Relaxed structures: MgCu2GeSe4

One point defect at a time was put into MgCu2GeSe4: Cu-on-Mg antisite; Cu vacancy. The perfect cell has 32 atoms. Its lattice was held, and the atoms relaxed.

MgCu2GeSe4 (I-42m), relaxed in PBEsol (VASP):
{"group": "I-42m", "cell": {"a": 5.707, "c": 10.96}, "sites": [["Cu", "4d", 0, 0.5, 0.25], ["Ge", "2b", 0, 0, 0.5], ["Mg", "2a", 0, 0, 0], ["Se", "8i", 0.2361, 0.2361, 0.3656]]}

A neutral Cu-on-Mg antisite in MgCu2GeSe4 (I-42m), 32-atom cell, relaxed in r2SCAN (our DFT code):
{"group": "I-4m2", "cell": {"a": 8.089, "c": 22.121}, "sites": [["Cu", "2a", 0, 0, 0], ["Cu", "16j", 0.2441, 0.2493, 0.8768], ["Ge", "4e", 0, 0, 0.2509], ["Ge", "4f", 0, 0.5, 0.5013], ["Mg", "2b", 0, 0, 0.5], ["Mg", "2c", 0, 0.5, 0.25], ["Mg", "2d", 0, 0.5, 0.75], ["Se", "8i", 0, 0.235, 0.1839], ["Se", "8i", 0, 0.2372, 0.6825], ["Se", "8i", 0, 0.2512, 0.9378], ["Se", "8i", 0, 0.2653, 0.4339]]}

A neutral Cu-on-Mg antisite in MgCu2GeSe4 (I-42m), 32-atom cell, relaxed in PBEsol (VASP):
{"group": "I-4m2", "cell": {"a": 8.071, "c": 21.919}, "sites": [["Cu", "2a", 0, 0, 0], ["Cu", "16j", 0.2441, 0.2491, 0.8768], ["Ge", "4e", 0, 0, 0.2512], ["Ge", "4f", 0, 0.5, 0.5014], ["Mg", "2b", 0, 0, 0.5], ["Mg", "2c", 0, 0.5, 0.25], ["Mg", "2d", 0, 0.5, 0.75], ["Se", "8i", 0, 0.2355, 0.1829], ["Se", "8i", 0, 0.2381, 0.6811], ["Se", "8i", 0, 0.2485, 0.9373], ["Se", "8i", 0, 0.265, 0.4328]]}

A neutral Cu-on-Mg antisite in MgCu2GeSe4 (I-42m), 32-atom cell, relaxed in N12 (VASP):
{"group": "I-4m2", "cell": {"a": 8.051, "c": 22.074}, "sites": [["Cu", "2a", 0, 0, 0], ["Cu", "16j", 0.2446, 0.2493, 0.8767], ["Ge", "4e", 0, 0, 0.2508], ["Ge", "4f", 0, 0.5, 0.5014], ["Mg", "2b", 0, 0, 0.5], ["Mg", "2c", 0, 0.5, 0.25], ["Mg", "2d", 0, 0.5, 0.75], ["Se", "8i", 0, 0.2355, 0.1841], ["Se", "8i", 0, 0.2373, 0.6828], ["Se", "8i", 0, 0.2518, 0.9377], ["Se", "8i", 0, 0.265, 0.4342]]}

A neutral Cu-on-Mg antisite in MgCu2GeSe4 (I-42m), 32-atom cell, relaxed in r2SCAN+D3(BJ) (our DFT code):
{"group": "I-4m2", "cell": {"a": 8.045, "c": 21.969}, "sites": [["Cu", "2a", 0, 0, 0], ["Cu", "16j", 0.2442, 0.2493, 0.8768], ["Ge", "4e", 0, 0, 0.251], ["Ge", "4f", 0, 0.5, 0.5014], ["Mg", "2b", 0, 0, 0.5], ["Mg", "2c", 0, 0.5, 0.25], ["Mg", "2d", 0, 0.5, 0.75], ["Se", "8i", 0, 0.2354, 0.1839], ["Se", "8i", 0, 0.2376, 0.6824], ["Se", "8i", 0, 0.2508, 0.9378], ["Se", "8i", 0, 0.265, 0.4338]]}

A neutral Cu vacancy in MgCu2GeSe4 (I-42m), 32-atom cell, relaxed in r2SCAN (our DFT code):
{"group": "I-4", "cell": {"a": 8.089, "c": 22.121}, "sites": [["Cu", "2a", 0, 0, 0], ["Cu", "2b", 0, 0, 0.5], ["Cu", "2c", 0, 0.5, 0.25], ["Cu", "4e", 0, 0, 0.255], ["Cu", "4f", 0, 0.5, 0.5012], ["Ge", "8g", 0.2456, 0.7511, 0.3737], ["Mg", "8g", 0.2389, 0.7479, 0.6279], ["Se", "8g", 0.0103, 0.7487, 0.441], ["Se", "8g", 0.0111, 0.2481, 0.1912], ["Se", "8g", 0.0164, 0.7512, 0.9402], ["Se", "8g", 0.0239, 0.2601, 0.6938]]}

A neutral Cu vacancy in MgCu2GeSe4 (I-42m), 32-atom cell, relaxed in PBEsol (VASP):
{"group": "I-4", "cell": {"a": 8.071, "c": 21.919}, "sites": [["Cu", "2a", 0, 0, 0], ["Cu", "2b", 0, 0, 0.5], ["Cu", "2c", 0, 0.5, 0.25], ["Cu", "4e", 0, 0, 0.2558], ["Cu", "4f", 0, 0.5, 0.5012], ["Ge", "8g", 0.2459, 0.7504, 0.3734], ["Mg", "8g", 0.2366, 0.7482, 0.6287], ["Se", "8g", 0.0095, 0.749, 0.4417], ["Se", "8g", 0.0096, 0.2475, 0.1925], ["Se", "8g", 0.0153, 0.7511, 0.941], ["Se", "8g", 0.0254, 0.2636, 0.6964]]}

A neutral Cu vacancy in MgCu2GeSe4 (I-42m), 32-atom cell, relaxed in N12 (VASP):
{"group": "I-4", "cell": {"a": 8.051, "c": 22.074}, "sites": [["Cu", "2a", 0, 0, 0], ["Cu", "2b", 0, 0, 0.5], ["Cu", "2c", 0, 0.5, 0.25], ["Cu", "4e", 0, 0, 0.2554], ["Cu", "4f", 0, 0.5, 0.5011], ["Ge", "8g", 0.2461, 0.7509, 0.3737], ["Mg", "8g", 0.2389, 0.7485, 0.628], ["Se", "8g", 0.0103, 0.7488, 0.4407], ["Se", "8g", 0.0108, 0.2479, 0.1911], ["Se", "8g", 0.0157, 0.751, 0.94], ["Se", "8g", 0.0233, 0.261, 0.6938]]}

A neutral Cu vacancy in MgCu2GeSe4 (I-42m), 32-atom cell, relaxed in r2SCAN+D3(BJ) (our DFT code):
{"group": "I-4", "cell": {"a": 8.045, "c": 21.969}, "sites": [["Cu", "2a", 0, 0, 0], ["Cu", "2b", 0, 0, 0.5], ["Cu", "2c", 0, 0.5, 0.25], ["Cu", "4e", 0, 0, 0.2552], ["Cu", "4f", 0, 0.5, 0.501], ["Ge", "8g", 0.246, 0.7512, 0.3735], ["Mg", "8g", 0.238, 0.7476, 0.6282], ["Se", "8g", 0.0098, 0.7491, 0.4407], ["Se", "8g", 0.0104, 0.2479, 0.1913], ["Se", "8g", 0.0158, 0.751, 0.9403], ["Se", "8g", 0.024, 0.2623, 0.6946]]}
